Relaxed structures from a DFT study of an O vacancy holding one H in amorphous In-Ga-Zn oxide (In:Ga:Zn = 1:2:1)

They can include metastable forms and reference structures, such as a clean host or a free molecule. Learned potentials proposed many of the starting structures, and made any amorphous part.

A periodic cell (Ga36HIn18O98Zn18, charge +1), relaxed in r2SCAN:
171
Lattice="12.8631 0 0 0 12.8631 0 0 0 12.8631" pbc="T T T"
In 4.039 1.152 0.162
In 3.286 9.716 0.297
O 12.605 9.815 0.263
O 3.459 4.98 0.384
Ga 1.919 6.046 0.385
O 11.768 7.078 0.402
O 8.253 7.152 0.425
O 9.82 4.846 0.524
O 2.087 7.883 0.519
Zn 0.235 1.719 0.724
O 6.659 4.933 0.707
O 2.201 2.131 0.79
O 12.087 3.714 0.926
Ga 10.243 2.87 0.962
O 4.802 2.746 1.339
In 6.335 8.06 1.253
O 0.152 12.503 1.347
Ga 6.657 3.137 1.382
Ga 0.713 8.801 1.365
O 11.295 1.508 1.628
Ga 2.986 3.614 1.601
O 8.504 2.628 1.72
In 10.19 6.838 1.722
Ga 5.18 11.668 1.719
O 4.839 9.815 1.831
O 9.839 11.884 1.791
O 1.501 5.004 1.913
Ga 1.888 12.012 1.901
O 3.681 12.784 2.006
O 1.999 10.128 2.069
Ga 11.465 12.676 2.431
Ga 12.698 4.47 2.504
O 10.157 8.673 2.756
O 6.359 12.367 2.873
O 0.236 8.333 3.045
O 6.333 7.302 3.131
O 11.518 5.726 3.205
O 8.907 6.207 3.234
In 8.325 11.713 3.218
O 6.651 3.653 3.337
Zn 3.091 1.229 3.435
O 1.596 0.115 3.502
O 3.142 3.256 3.461
Zn 8.442 2.393 3.645
Zn 7.106 5.551 3.596
Zn 8.492 8.224 3.669
Ga 11.588 9.358 3.657
O 7.288 9.834 3.682
O 11.913 11.163 3.713
Zn 1.966 9.216 3.799
O 0.075 3.312 3.921
O 3.422 8.001 4.002
In 5.227 9.051 3.995
O 11.244 0.654 4.143
O 8.407 0.641 4.334
In 4.987 3.375 4.527
Ga 9.981 5.302 4.477
O 9.962 3.395 4.567
Zn 5.425 12.388 4.592
Ga 11.549 2.365 4.686
Zn 1.77 4.012 4.703
Zn 12.608 6.775 4.675
Zn 0.661 12.107 4.81
O 4.467 1.251 4.89
O 4.348 10.783 4.937
O 1.44 5.896 5.032
O 9.434 10.969 4.977
Ga 3.058 6.727 5.234
O 4.337 5.368 5.322
O 11.977 8.569 5.309
O 1.622 10.349 5.282
Ga 10.781 12.155 5.352
O 8.124 5.201 5.452
O 8.886 8.202 5.615
In 7.726 10.029 5.81
O 11.039 5.906 5.889
O 6.211 8.395 5.862
O 6.729 11.994 6.015
Ga 8.136 0.508 6.174
O 7.55 2.293 6.314
O 2.257 2.819 6.255
Ga 3.08 10.951 6.34
O 12.363 12.074 6.376
Ga 3.5 1.45 6.497
O 12.034 2.122 6.456
Zn 8.833 3.677 6.495
Zn 0.228 9.982 6.534
O 5.057 3.252 6.636
Zn 10.566 8.373 6.623
O 2.475 12.756 6.626
In 7.719 6.832 6.667
O 9.92 0.256 6.803
O 3.286 7.599 6.907
Ga 4.707 4.998 7.114
Ga 0.715 2.803 7.236
Ga 11.328 5.1 7.534
In 5.122 8.584 7.561
Ga 6.292 2.157 7.676
O 5.913 6.311 7.735
Ga 11.611 0.707 7.761
O 0.181 4.445 7.823
O 11.823 9.422 7.796
O 4.419 10.623 7.763
O 4.714 1.019 7.902
O 10.053 3.831 7.929
O 7.047 10.142 7.852
O 1.809 10.579 7.909
Ga 6.073 11.785 7.914
O 7.305 0.414 8.06
O 9.27 8.499 8.222
Ga 1.342 12.405 8.198
O 0.711 1.375 8.386
O 8.486 5.96 8.441
O 3.569 5.151 8.557
Ga 2.936 6.887 8.587
O 11.373 6.589 8.66
O 6.294 3.422 9.018
Zn 12.696 8.076 8.985
Ga 8.503 9.955 8.975
O 12.454 12.181 8.992
Zn 8.967 0.31 9.067
O 9.709 11.314 9.083
Ga 11.452 10.674 9.161
O 10.637 1.369 9.304
O 1.285 6.885 9.257
Ga 9.7 7.041 9.279
O 4.182 8.092 9.43
In 6.793 5.53 9.58
Ga 4.315 0.513 9.673
In 3.151 10.394 9.66
O 2.608 12.669 9.696
In 0.663 4.919 9.837
O 5.519 11.98 9.777
In 9.748 3.288 9.974
O 1.99 3.327 10.06
Zn 3.765 3.845 10.118
Zn 1.322 1.585 10.294
O 8.054 1.791 10.271
O 12.163 9.425 10.319
O 11.538 4.309 10.5
O 7.656 9.823 10.529
O 6.822 7.301 10.729
H 1.892 9.812 10.748
Ga 6.424 2.832 10.804
O 4.596 1.871 10.89
O 8.153 4.53 10.97
O 5.321 4.586 11.027
O 9.707 7.469 11.034
Ga 5.249 8.155 11.047
Zn 11.286 0.85 11.073
O 4.535 9.828 11.416
In 6.437 11.166 11.58
O 0.263 0.939 11.695
O 0.868 5.587 11.835
Ga 8.236 8.531 11.833
O 11.105 11.912 11.767
In 11.291 8.672 11.985
Ga 8.338 1.282 12.068
O 9.995 2.152 12.066
In 0.287 11.661 12.248
O 8.224 12.336 12.209
In 11.723 5.186 12.338
O 6.839 2.252 12.537
Ga 8.238 5.403 12.607
Ga 5.11 5.411 12.665
O 4.911 7.258 12.685
O 9.595 9.603 12.652
O 2.327 11.616 12.803
O 6.904 9.49 12.851
Ga 9.709 11.398 12.855
O 5.305 12.333 12.856

A periodic cell (Ga36HIn18O98Zn18, charge +1), relaxed in HSE06:
171
Lattice="12.8631 0 0 0 12.8631 0 0 0 12.8631" pbc="T T T"
In 4.087 1.187 0.155
In 3.287 9.696 0.287
O 12.594 9.799 0.269
O 3.457 4.992 0.403
Ga 1.908 6.043 0.391
O 11.718 7.069 0.39
O 8.238 7.152 0.424
O 9.799 4.846 0.507
O 2.081 7.88 0.521
Zn 0.246 1.702 0.715
O 6.654 4.936 0.694
O 2.224 2.13 0.773
O 12.056 3.72 0.94
Ga 10.235 2.861 0.955
In 6.325 8.058 1.239
O 4.819 2.757 1.34
Ga 6.669 3.152 1.38
Ga 0.728 8.82 1.371
O 0.154 12.496 1.357
O 11.295 1.497 1.603
Ga 2.979 3.615 1.595
O 8.505 2.645 1.731
In 10.171 6.832 1.723
Ga 5.171 11.665 1.699
O 4.831 9.818 1.815
O 9.81 11.891 1.797
O 1.485 4.99 1.907
Ga 1.897 12 1.884
O 3.678 12.788 1.963
O 2.013 10.122 2.072
Ga 11.447 12.68 2.421
Ga 12.683 4.47 2.509
O 10.17 8.665 2.752
O 6.348 12.338 2.866
O 0.245 8.346 3.043
O 6.312 7.313 3.11
O 11.507 5.726 3.206
In 8.31 11.721 3.23
O 6.637 3.672 3.338
O 8.911 6.226 3.25
Zn 3.097 1.219 3.416
O 3.141 3.251 3.448
O 1.615 0.09 3.489
Zn 7.106 5.568 3.582
Ga 11.598 9.354 3.649
Zn 8.444 2.4 3.651
Zn 8.525 8.25 3.696
O 7.288 9.833 3.705
O 11.889 11.165 3.702
Zn 1.983 9.214 3.802
O 0.061 3.312 3.923
O 3.438 8.006 4.036
In 5.239 9.048 3.996
O 11.226 0.662 4.134
O 8.375 0.647 4.338
In 4.977 3.373 4.509
Ga 9.983 5.305 4.485
O 9.964 3.398 4.578
Zn 5.428 12.386 4.593
Ga 11.547 2.364 4.698
Zn 1.766 4.002 4.697
Zn 12.598 6.769 4.691
Zn 0.642 12.083 4.77
O 4.462 1.256 4.878
O 4.362 10.772 4.943
O 1.441 5.893 5.019
O 9.409 10.993 4.983
Ga 3.057 6.711 5.235
O 4.326 5.349 5.317
O 11.968 8.573 5.301
O 1.634 10.36 5.276
Ga 10.767 12.165 5.344
O 8.138 5.214 5.454
O 8.879 8.221 5.651
In 7.716 10.038 5.821
O 11.055 5.881 5.894
O 6.208 8.398 5.88
O 6.722 12 6.026
Ga 8.128 0.507 6.178
O 2.251 2.821 6.261
Ga 3.09 10.968 6.334
O 7.568 2.291 6.35
O 12.349 12.073 6.351
Ga 3.516 1.469 6.495
O 12.037 2.112 6.463
Zn 8.838 3.686 6.498
Zn 0.247 10.003 6.534
O 5.066 3.24 6.61
Zn 10.579 8.407 6.639
O 2.507 12.77 6.633
In 7.702 6.834 6.65
O 9.913 0.256 6.805
O 3.274 7.558 6.92
Ga 4.706 4.976 7.104
Ga 0.713 2.798 7.245
In 5.082 8.558 7.545
Ga 11.332 5.106 7.553
Ga 6.295 2.159 7.688
O 5.909 6.289 7.711
Ga 11.623 0.688 7.757
O 11.884 9.408 7.808
O 4.436 10.599 7.765
O 4.711 1.055 7.919
O 0.167 4.423 7.858
O 7.086 10.158 7.851
O 1.838 10.604 7.891
Ga 6.089 11.769 7.925
O 10.031 3.871 7.957
O 7.298 0.408 8.072
Ga 1.371 12.418 8.195
O 9.342 8.555 8.254
O 0.726 1.371 8.388
O 8.464 6.034 8.438
O 3.577 5.118 8.547
Ga 2.942 6.848 8.603
O 11.37 6.588 8.676
Zn 8.989 0.316 9.034
O 6.288 3.442 9.013
Zn 12.712 8.056 9.023
Ga 8.522 9.979 8.991
O 12.47 12.168 8.959
O 9.74 11.322 9.098
Ga 11.474 10.659 9.152
O 10.657 1.369 9.299
O 1.295 6.844 9.277
Ga 9.706 7.072 9.28
O 4.202 8.045 9.421
In 6.787 5.556 9.563
In 3.165 10.42 9.648
Ga 4.334 0.524 9.679
O 2.631 12.669 9.694
O 5.51 11.972 9.775
In 0.658 4.896 9.867
In 9.763 3.28 9.976
O 1.987 3.328 10.104
Zn 3.781 3.812 10.102
Zn 1.331 1.574 10.301
O 8.073 1.819 10.255
O 12.142 9.414 10.336
O 11.529 4.308 10.522
O 7.654 9.83 10.528
O 6.815 7.3 10.733
H 1.911 9.757 10.672
Ga 6.478 2.904 10.808
O 4.607 1.879 10.896
O 8.119 4.521 10.958
O 5.32 4.602 11.024
O 9.69 7.478 11.037
Ga 5.24 8.145 11.042
Zn 11.284 0.843 11.08
O 4.526 9.814 11.406
In 6.428 11.157 11.576
O 0.264 0.917 11.693
Ga 8.225 8.534 11.83
O 11.095 11.917 11.799
O 0.845 5.585 11.856
Ga 8.329 1.279 12.042
In 11.266 8.678 12
O 9.984 2.144 12.065
O 8.211 12.34 12.196
In 0.26 11.65 12.275
In 11.708 5.182 12.352
O 6.851 2.266 12.529
Ga 8.226 5.412 12.591
Ga 5.101 5.411 12.663
O 4.909 7.255 12.682
O 9.577 9.612 12.653
O 6.888 9.483 12.841
O 2.292 11.548 12.789
O 5.303 12.335 12.841
Ga 9.685 11.404 12.861

A periodic cell (Ga36HIn18O98Zn18, charge +1), relaxed in r2SCAN:
171
Lattice="12.8631 0 0 0 12.8631 0 0 0 12.8631" pbc="T T T"
O 5.115 12.301 0.088
In 4.036 1.244 0.23
Ga 1.891 5.922 0.27
In 3.193 9.457 0.346
O 12.508 9.769 0.261
O 3.537 5.05 0.375
O 9.734 5.041 0.446
O 7.096 9.854 0.396
O 11.952 7.153 0.518
O 1.997 7.745 0.519
Zn 0.241 1.713 0.626
O 6.723 5.042 0.624
O 8.368 7.404 0.731
O 11.985 3.826 0.808
O 2.188 2.212 0.872
Ga 10.259 2.92 0.901
Ga 0.407 8.428 1.204
Ga 6.679 3.241 1.279
O 0.229 12.465 1.308
O 4.84 2.795 1.386
In 6.366 8.252 1.473
O 11.353 1.529 1.554
O 8.476 2.594 1.562
Ga 3.034 3.692 1.639
In 10.237 6.833 1.747
O 1.507 4.982 1.847
Ga 4.94 11.577 1.784
O 9.798 11.889 1.774
O 4.715 9.716 1.86
O 2.008 10.225 1.979
O 3.437 12.739 1.989
Ga 1.7 11.992 2.302
Ga 12.684 4.459 2.39
Ga 11.454 12.689 2.369
O 10.284 8.706 2.751
O 6.203 12.202 2.887
O 0.33 8.346 3.011
O 11.569 5.748 3.143
O 6.065 7.179 3.162
In 8.205 11.687 3.163
O 6.668 3.684 3.311
O 8.913 6.35 3.311
Zn 2.989 1.317 3.418
Zn 8.409 2.394 3.516
O 3.185 3.309 3.496
Zn 7.105 5.592 3.509
Ga 11.714 9.38 3.646
O 1.43 0.273 3.703
Zn 1.996 9.266 3.716
O 7.273 9.669 3.75
O 11.916 11.194 3.713
O 0.108 3.286 3.778
Zn 8.745 8.326 3.827
O 11.094 0.656 4.035
O 9.995 3.412 4.084
O 3.358 7.989 4.132
O 8.159 0.676 4.241
In 5.201 8.937 4.161
Ga 11.504 2.385 4.444
Ga 9.95 5.234 4.42
Zn 12.726 6.727 4.527
In 5.044 3.289 4.573
Zn 5.349 12.318 4.641
Zn 1.732 3.971 4.716
O 9.358 10.948 4.836
O 4.385 1.171 4.855
O 4.273 10.709 4.921
O 1.495 5.853 5.099
Ga 10.744 12.092 5.195
Zn 0.814 12.316 5.238
O 12.072 8.478 5.257
O 1.582 10.381 5.271
O 8.197 5.192 5.403
O 4.403 5.32 5.428
Ga 3.108 6.687 5.365
O 11.061 5.8 5.784
O 8.956 8.252 5.859
In 7.767 10.056 5.906
O 6.212 8.344 6.048
O 6.712 11.941 6.022
Ga 8.004 0.569 6.094
O 2.077 2.659 6.191
O 7.267 2.319 6.341
O 11.824 2.263 6.264
Ga 3.048 10.901 6.405
O 12.165 12.098 6.447
Ga 3.434 1.387 6.507
Zn 10.735 7.912 6.539
Zn 0.184 9.899 6.498
O 9.768 0.242 6.614
In 7.597 6.799 6.566
O 2.35 12.687 6.63
O 4.729 3.007 6.71
Zn 8.213 3.884 6.819
O 3.441 7.626 7.019
Ga 0.566 2.658 7.189
Ga 4.683 4.814 7.191
Ga 11.397 0.811 7.439
Ga 11.179 4.963 7.434
O 6.453 5.254 7.58
In 5.126 8.796 7.744
O 11.693 9.338 7.693
O 4.462 10.725 7.686
Ga 6.081 1.974 7.777
O 12.83 4.262 7.807
O 4.632 0.711 7.901
O 1.659 10.495 7.93
O 7.262 0.417 8.045
O 9.668 4.081 8.025
O 7.149 10.148 7.984
Ga 6.025 11.819 7.955
O 0.33 1.141 8.199
O 11.059 6.672 8.258
Ga 1.194 12.304 8.374
O 3.695 5.314 8.637
O 8.181 7.018 8.583
Ga 2.895 7.013 8.707
Zn 12.588 7.83 8.703
O 1.124 6.594 8.883
Zn 8.901 0.345 9.066
O 10.631 1.33 9.116
O 5.748 3.015 9.241
Ga 11.306 10.419 9.182
O 9.607 11.409 9.186
Ga 8.433 10.002 9.304
O 12.525 11.795 9.445
Ga 9.752 7.128 9.485
O 5.287 7.612 9.454
In 6.697 5.888 9.587
O 9.913 8.97 9.634
Ga 4.189 0.302 9.747
O 2.112 3.23 9.745
O 2.428 12.737 9.677
In 0.716 4.721 9.752
In 1.936 9.452 9.86
O 5.602 11.993 9.898
In 9.864 3.215 9.987
Zn 3.947 3.717 9.959
O 8.137 1.89 10.199
O 12.594 9.144 10.193
O 11.597 4.265 10.385
Zn 11.715 0.511 10.501
Zn 1.825 1.57 10.607
O 7.273 9.65 10.714
Ga 6.754 3.195 10.768
O 8.098 4.595 10.777
H 4.258 10.315 10.884
O 3.951 1.623 11.042
O 5.382 4.788 10.984
Ga 5.791 8.306 11.084
O 10.302 6.83 11.208
O 7.39 7.154 11.305
O 4.687 9.79 11.577
O 0.419 0.886 11.671
O 0.834 5.551 11.715
O 2.094 10.527 11.715
In 11.389 8.599 11.8
In 6.477 11.366 11.761
O 11.179 12.033 11.828
Ga 8.364 1.406 12.047
O 9.965 2.305 12.029
In 11.605 5.312 12.168
In 0.326 11.569 12.209
O 8.269 12.443 12.169
Ga 8.244 8.747 12.252
O 9.743 9.729 12.343
O 6.754 2.306 12.405
Ga 8.218 5.741 12.456
Ga 5.156 5.595 12.637
O 5.111 7.468 12.684
Ga 9.778 11.513 12.825

A periodic cell (Ga36HIn18O98Zn18, charge +1), relaxed in HSE06:
171
Lattice="12.8631 0 0 0 12.8631 0 0 0 12.8631" pbc="T T T"
O 5.15 12.314 0.093
In 4.059 1.237 0.23
Ga 1.872 5.911 0.273
In 3.167 9.452 0.344
O 12.517 9.751 0.264
O 3.522 5.049 0.376
O 9.708 5.108 0.425
O 7.067 9.851 0.381
O 11.927 7.157 0.53
O 1.988 7.734 0.526
Zn 0.266 1.653 0.625
O 6.702 5.044 0.614
O 8.331 7.427 0.75
O 11.912 3.842 0.834
O 2.205 2.191 0.866
Ga 10.258 2.865 0.904
Ga 0.389 8.399 1.207
Ga 6.687 3.249 1.27
O 0.241 12.442 1.315
O 4.85 2.793 1.367
O 11.371 1.494 1.53
In 6.33 8.249 1.45
O 8.484 2.638 1.59
Ga 3.027 3.681 1.624
In 10.209 6.834 1.748
O 1.484 4.952 1.83
O 4.705 9.715 1.83
Ga 4.96 11.566 1.77
O 9.782 11.893 1.769
O 2.025 10.23 1.979
O 3.457 12.729 1.974
Ga 1.723 11.989 2.298
Ga 12.657 4.46 2.392
Ga 11.451 12.67 2.372
O 10.283 8.695 2.76
O 6.214 12.181 2.885
O 0.334 8.359 3.01
O 11.558 5.756 3.147
O 6.076 7.209 3.158
In 8.21 11.706 3.181
O 6.643 3.7 3.321
O 8.912 6.351 3.323
Zn 3.012 1.305 3.405
Zn 8.395 2.42 3.538
O 3.185 3.305 3.478
Zn 7.101 5.607 3.518
Ga 11.714 9.378 3.64
O 1.449 0.266 3.693
Zn 2.013 9.263 3.71
O 11.89 11.193 3.703
O 0.087 3.291 3.778
Zn 8.74 8.333 3.835
O 7.272 9.684 3.79
O 11.092 0.663 4.028
O 9.989 3.419 4.128
O 3.381 7.996 4.144
O 8.151 0.691 4.249
In 5.222 8.935 4.181
Ga 9.952 5.245 4.43
Ga 11.496 2.387 4.458
Zn 12.721 6.728 4.53
In 5.022 3.303 4.563
Zn 5.363 12.317 4.64
Zn 1.725 3.963 4.701
O 4.391 1.18 4.85
O 9.346 10.977 4.85
O 4.289 10.704 4.921
O 1.502 5.853 5.08
O 12.074 8.486 5.25
Ga 10.744 12.105 5.193
Zn 0.836 12.316 5.236
O 1.596 10.385 5.266
O 8.199 5.221 5.423
O 4.401 5.315 5.424
Ga 3.111 6.682 5.355
O 11.069 5.801 5.79
O 8.952 8.267 5.872
In 7.769 10.064 5.913
O 6.721 11.948 6.028
Ga 8.01 0.57 6.101
O 6.208 8.335 6.072
O 2.088 2.67 6.201
O 11.84 2.253 6.266
O 7.301 2.314 6.388
Ga 3.058 10.909 6.396
O 12.168 12.106 6.427
Ga 3.444 1.392 6.5
Zn 10.74 7.927 6.539
Zn 0.197 9.9 6.495
O 9.774 0.25 6.626
In 7.604 6.815 6.586
O 2.366 12.691 6.618
O 4.754 3.012 6.692
Zn 8.227 3.899 6.823
O 3.424 7.612 7.018
Ga 0.572 2.662 7.189
Ga 4.7 4.814 7.183
Ga 11.418 0.806 7.443
Ga 11.188 4.971 7.441
O 6.452 5.276 7.592
In 5.098 8.781 7.742
O 11.716 9.326 7.694
O 4.475 10.712 7.67
Ga 6.087 1.967 7.786
O 12.823 4.248 7.833
O 4.627 0.724 7.901
O 1.672 10.503 7.922
O 9.689 4.079 8.029
O 7.165 10.154 7.978
Ga 6.036 11.801 7.957
O 7.251 0.403 8.059
O 0.348 1.14 8.186
O 11.058 6.676 8.254
Ga 1.201 12.303 8.366
O 3.696 5.313 8.616
O 8.192 7.002 8.589
Ga 2.863 6.99 8.69
Zn 12.58 7.819 8.738
O 1.11 6.568 8.923
Zn 8.923 0.348 9.023
O 10.649 1.33 9.117
O 5.738 3.006 9.249
Ga 11.303 10.412 9.165
O 9.612 11.409 9.188
Ga 8.432 10.014 9.308
O 12.508 11.798 9.392
Ga 9.758 7.141 9.481
O 5.311 7.626 9.452
In 6.702 5.905 9.591
O 9.907 8.98 9.609
Ga 4.191 0.291 9.737
O 2.433 12.732 9.662
O 2.105 3.248 9.809
In 0.69 4.704 9.785
In 1.933 9.449 9.85
Zn 3.944 3.736 9.944
O 5.592 11.977 9.894
In 9.873 3.209 9.978
O 8.146 1.913 10.171
O 12.586 9.159 10.2
O 11.58 4.26 10.412
Zn 11.73 0.474 10.492
Zn 1.849 1.552 10.621
O 7.272 9.659 10.714
Ga 6.76 3.216 10.758
O 8.082 4.614 10.769
H 4.249 10.304 10.891
O 5.378 4.802 10.972
O 3.95 1.583 11.053
Ga 5.793 8.317 11.083
O 10.343 6.859 11.187
O 7.4 7.171 11.308
O 4.673 9.782 11.582
O 0.436 0.845 11.668
O 0.795 5.542 11.739
O 2.079 10.509 11.709
In 11.387 8.61 11.807
In 6.473 11.363 11.751
O 11.191 12.009 11.834
Ga 8.353 1.396 11.996
O 9.942 2.3 12.03
O 8.268 12.439 12.143
In 11.57 5.319 12.181
In 0.326 11.547 12.23
Ga 8.235 8.757 12.266
O 9.737 9.728 12.343
O 6.777 2.322 12.392
Ga 8.187 5.762 12.459
Ga 5.138 5.588 12.626
O 5.113 7.456 12.668
Ga 9.774 11.515 12.818
